Relaxed surfaces of YThIr2 (Fm-3m)

Miller indices refer to the conventional cell with roughly a = 7.0 Å. A slab's termination, or an adsorbate's site, needn't be the most stable one. Unless it was free, the lattice is the bulk crystal's, which may come from another functional.

A (110) slab (8 Ir, 4 Th and 4 Y atoms), relaxed in r2SCAN:
16
Lattice="4.9565 0 0 0 7.0096 0 0 0 23.0548" pbc="T T F"
Y 0 0 7.754
Th 0 3.505 7.79
Ir 2.478 1.768 8.108
Ir 2.478 5.241 8.108
Ir 0 1.805 10.123
Ir 0 5.204 10.123
Th 2.478 0 10.268
Y 2.478 3.505 10.35
Y 0 0 12.705
Th 0 3.505 12.787
Ir 2.478 1.7 12.932
Ir 2.478 5.31 12.932
Ir 0 1.737 14.946
Ir 0 5.273 14.946
Th 2.478 0 15.265
Y 2.478 3.505 15.301

A (110) slab with H2O added as an adsorbate (2 H, 16 Ir, 1 O, 8 Th and 8 Y atoms), relaxed in r2SCAN with the first 16 atoms held:
35
Lattice="4.9565 7.0096 0 -4.9565 7.0096 0 0 0 23.0548" pbc="T T F"
Y 0 0 6.504
Th 0 3.505 6.54
Y 0 7.01 6.504
Th 0 10.514 6.54
Ir -2.478 5.241 6.858
Ir 2.478 5.241 6.858
Ir -2.478 8.778 6.858
Ir 2.478 8.778 6.858
Ir 0 1.805 8.873
Ir 0 5.204 8.873
Ir 0 8.815 8.873
Ir 0 12.214 8.873
Th -2.478 7.01 9.018
Th 2.478 7.01 9.018
Y -2.478 3.505 9.1
Y 2.478 3.505 9.1
Y -0.002 7.015 11.432
Y -0.002 14.014 11.432
Th -0.015 10.514 11.527
Th 0.025 3.505 11.558
Ir -2.473 5.295 11.669
Ir 2.466 5.324 11.676
Ir -2.49 8.696 11.676
Ir 2.484 8.724 11.669
Ir -0.025 1.693 13.692
Ir -0.025 5.317 13.692
Ir -0.002 8.732 13.675
Ir -0.002 12.297 13.675
Th -2.477 7.004 14
Th 2.479 7.016 14
Y 2.464 10.514 14.029
Y -2.414 10.514 14.132
H 0.796 2.745 15.967
H 0.796 4.265 15.967
O 1.363 3.505 16.246

A (110) slab with H2O added as an adsorbate (2 H, 16 Ir, 1 O, 8 Th and 8 Y atoms), relaxed in r2SCAN with the first 16 atoms held:
35
Lattice="4.9565 7.0096 0 -4.9565 7.0096 0 0 0 23.0548" pbc="T T F"
Y 0 0 6.504
Th 0 3.505 6.54
Y 0 7.01 6.504
Th 0 10.514 6.54
Ir -2.478 5.241 6.858
Ir 2.478 5.241 6.858
Ir -2.478 8.778 6.858
Ir 2.478 8.778 6.858
Ir 0 1.805 8.873
Ir 0 5.204 8.873
Ir 0 8.815 8.873
Ir 0 12.214 8.873
Th -2.478 7.01 9.018
Th 2.478 7.01 9.018
Y -2.478 3.505 9.1
Y 2.478 3.505 9.1
Y -0.011 7.01 11.443
Th -0.002 3.503 11.517
Y -4.945 7.01 11.462
Th -0.002 10.516 11.517
Ir -2.485 5.297 11.66
Ir 2.479 5.318 11.674
Ir -2.485 8.722 11.66
Ir 2.479 8.701 11.674
Ir -0.019 1.752 13.689
Ir -0.003 5.262 13.674
Ir -0.003 8.757 13.674
Ir -0.019 12.267 13.689
Y 2.475 3.505 14.031
Th 2.461 7.01 13.998
Y 2.475 10.515 14.031
Th -2.448 7.01 14.058
H -4.268 6.244 16.09
H -4.268 7.775 16.09
O -3.72 7.01 16.376

A (110) slab with NH3 added as an adsorbate (3 H, 16 Ir, 1 N, 8 Th and 8 Y atoms), relaxed in r2SCAN with the first 16 atoms held:
36
Lattice="4.9565 7.0096 0 -4.9565 7.0096 0 0 0 23.0548" pbc="T T F"
Y 0 0 6.504
Th 0 3.505 6.54
Y 0 7.01 6.504
Th 0 10.514 6.54
Ir -2.478 5.241 6.858
Ir 2.478 5.241 6.858
Ir -2.478 8.778 6.858
Ir 2.478 8.778 6.858
Ir 0 1.805 8.873
Ir 0 5.204 8.873
Ir 0 8.815 8.873
Ir 0 12.214 8.873
Th -2.478 7.01 9.018
Th 2.478 7.01 9.018
Y -2.478 3.505 9.1
Y 2.478 3.505 9.1
Y 0 0 11.436
Y 0 7.01 11.436
Th -0.021 10.514 11.538
Th 0.027 3.505 11.552
Ir -2.478 5.29 11.676
Ir 2.477 5.326 11.664
Ir -2.48 8.693 11.664
Ir 2.479 8.729 11.676
Ir 0.004 1.711 13.695
Ir 0.004 5.298 13.695
Ir -0.009 8.731 13.69
Ir -0.009 12.298 13.69
Th -2.475 7.004 13.985
Th 2.481 7.015 13.985
Y 2.47 10.514 14.03
Y -2.448 10.514 14.144
H 1.197 2.694 16.601
N 1.81 3.505 16.553
H 1.197 4.316 16.601
H 2.433 3.505 17.353
